Relaxed structures: Y7Pt2Se2

Films of Y7Pt2Se2 with (010) faces were cut to different thicknesses. Each has the bulk's composition, and bare surfaces. Indices refer to the conventional cell of the ordered crystal (Imm2). The in-plane lattice was held at the bulk's, and all atoms relaxed.

The (010) surface of Y7Pt2Se2 (Imm2), 7.5 Å film, relaxed in r2SCAN:
11
Lattice="9.4272 0 0 0 3.9137 0 0 0 20.228" pbc="T T F"
Y 3.639 0 6.875
Pt 5.388 1.957 7.413
Y 7.197 0 8.091
Y 1.004 1.957 8.296
Se 2.31 0 10.114
Y 4.595 1.957 10.114
Se 8.215 1.957 10.114
Y 1.004 1.957 11.932
Y 7.197 0 12.137
Pt 5.388 1.957 12.815
Y 3.639 0 13.353

The (010) surface of Y7Pt2Se2 (Imm2), 7.5 Å film, relaxed in PBEsol:
11
Lattice="9.2613 0 0 0 3.8586 0 0 0 20.228" pbc="T T F"
Y 3.514 0 7.016
Pt 5.307 1.929 7.409
Y 7.124 0 8.057
Y 0.964 1.929 8.379
Se 2.322 0 10.114
Y 4.609 1.929 10.114
Se 7.953 1.929 10.114
Y 0.964 1.929 11.849
Y 7.124 0 12.171
Pt 5.307 1.929 12.819
Y 3.514 0 13.212

The (010) surface of Y7Pt2Se2 (Imm2), 15.1 Å film, relaxed in r2SCAN:
22
Lattice="9.4272 0 0 0 3.9137 0 0 0 27.7742" pbc="T T F"
Y 3.581 0 6.893
Pt 5.373 1.957 7.347
Y 7.168 0 8.087
Y 0.886 1.957 8.184
Se 2.32 0 9.946
Y 4.645 1.957 10.03
Se 8.111 1.957 10.14
Y 1.009 1.957 11.907
Y 7.102 0 12.151
Y 3.749 0 12.852
Pt 5.629 1.957 13.768
Pt 0.916 0 14.006
Y 8.463 1.957 14.922
Y 2.388 1.957 15.623
Y 5.722 0 15.867
Se 3.398 0 17.635
Y 9.359 0 17.744
Se 7.034 1.957 17.828
Y 5.599 0 19.59
Y 2.454 1.957 19.688
Pt 0.66 0 20.427
Y 8.295 1.957 20.881

The (010) surface of Y7Pt2Se2 (Imm2), 15.1 Å film, relaxed in PBEsol:
22
Lattice="9.2613 0 0 0 3.8586 0 0 0 27.7742" pbc="T T F"
Y 3.468 0 7.076
Pt 5.295 1.929 7.392
Y 7.091 0 8.136
Y 0.854 1.929 8.316
Se 2.326 0 10.009
Y 4.657 1.929 10.079
Se 7.897 1.929 10.195
Y 0.969 1.929 11.902
Y 7.008 0 12.204
Y 3.657 0 12.839
Pt 5.481 1.929 13.757
Pt 0.85 0 14.017
Y 8.288 1.929 14.936
Y 2.378 1.929 15.57
Y 5.6 0 15.872
Se 3.266 0 17.579
Y 0.026 0 17.695
Se 6.956 1.929 17.765
Y 5.485 0 19.459
Y 2.46 1.929 19.638
Pt 0.664 0 20.382
Y 8.099 1.929 20.698

The (010) surface of Y7Pt2Se2 (Imm2), 22.6 Å film, relaxed in r2SCAN:
33
Lattice="9.4272 0 0 0 3.9137 0 0 0 35.3204" pbc="T T F"
Y 3.558 0 6.847
Pt 5.35 1.957 7.303
Y 7.143 0 8.046
Y 0.861 1.957 8.141
Se 2.292 0 9.907
Y 4.611 1.957 9.983
Se 8.096 1.957 10.095
Y 0.988 1.957 11.871
Y 7.069 0 12.097
Y 3.721 0 12.804
Pt 5.603 1.957 13.713
Pt 0.913 0 13.988
Y 8.438 1.957 14.857
Y 2.398 1.957 15.59
Y 5.695 0 15.804
Y 0.046 0 17.66
Se 3.348 0 17.66
Se 7.145 1.957 17.66
Y 5.695 0 19.516
Y 2.398 1.957 19.73
Y 8.438 1.957 20.464
Pt 0.913 0 21.333
Pt 5.603 1.957 21.607
Y 3.721 0 22.516
Y 7.069 0 23.224
Y 0.988 1.957 23.45
Se 8.096 1.957 25.225
Y 4.611 1.957 25.338
Se 2.292 0 25.414
Y 0.861 1.957 27.18
Y 7.143 0 27.275
Pt 5.35 1.957 28.018
Y 3.558 0 28.473

The (010) surface of Y7Pt2Se2 (Imm2), 22.6 Å film, relaxed in PBEsol:
33
Lattice="9.2613 0 0 0 3.8586 0 0 0 35.3204" pbc="T T F"
Y 3.446 0 7.076
Pt 5.273 1.929 7.392
Y 7.069 0 8.134
Y 0.832 1.929 8.312
Se 2.299 0 10.009
Y 4.626 1.929 10.077
Se 7.883 1.929 10.192
Y 0.951 1.929 11.908
Y 6.98 0 12.193
Y 3.632 0 12.837
Pt 5.46 1.929 13.752
Pt 0.864 0 14.041
Y 8.273 1.929 14.918
Y 2.39 1.929 15.59
Y 5.573 0 15.853
Y 0.108 0 17.66
Se 3.233 0 17.66
Se 7.038 1.929 17.66
Y 5.573 0 19.467
Y 2.39 1.929 19.73
Y 8.273 1.929 20.402
Pt 0.864 0 21.28
Pt 5.46 1.929 21.568
Y 3.632 0 22.483
Y 6.98 0 23.127
Y 0.951 1.929 23.413
Se 7.883 1.929 25.128
Y 4.626 1.929 25.244
Se 2.299 0 25.311
Y 0.832 1.929 27.008
Y 7.069 0 27.186
Pt 5.273 1.929 27.928
Y 3.446 0 28.245
